Relaxed surfaces of BaZnPO4F (Pna21)

Miller indices refer to the conventional cell with roughly a = 14.0 Å, b = 5.0 Å, c = 8.0 Å. A slab's termination, or an adsorbate's site, needn't be the most stable one. Unless it was free, the lattice is the bulk crystal's, which may come from another functional.

A (100) slab (4 Ba, 4 F, 16 O, 4 P and 4 Zn atoms), relaxed in r2SCAN:
32
Lattice="4.7889 0 0 0 7.8903 0 0 0 27.8397" pbc="T T F"
F 1.311 0.649 8.074
Ba 3.758 2.025 8.271
O 1.228 3.24 8.835
O 1.558 5.729 8.895
P 1.792 4.415 9.628
Zn 1.649 7.443 9.656
O 3.326 4.155 9.755
O 3.405 0.299 10.174
O 1.239 4.476 11.085
O 0.778 7.795 11.328
Zn 4.252 3.769 11.371
P 4.134 0.434 11.54
O 4.178 1.932 11.922
O 3.509 7.566 12.701
F 3.734 4.521 13.089
Ba 1.412 6.049 13.325
Ba 3.377 2.103 14.515
F 1.055 0.576 14.751
O 1.28 3.621 15.138
O 0.611 5.877 15.918
P 0.655 4.379 16.3
O 4.01 3.85 16.512
Zn 0.537 7.714 16.469
O 3.55 0.531 16.754
O 1.383 4.244 17.666
O 1.463 0.21 18.085
P 2.996 0.469 18.212
Zn 3.14 3.498 18.183
O 3.231 1.784 18.944
O 3.561 7.186 19.005
Ba 1.03 5.971 19.569
F 3.478 4.594 19.765
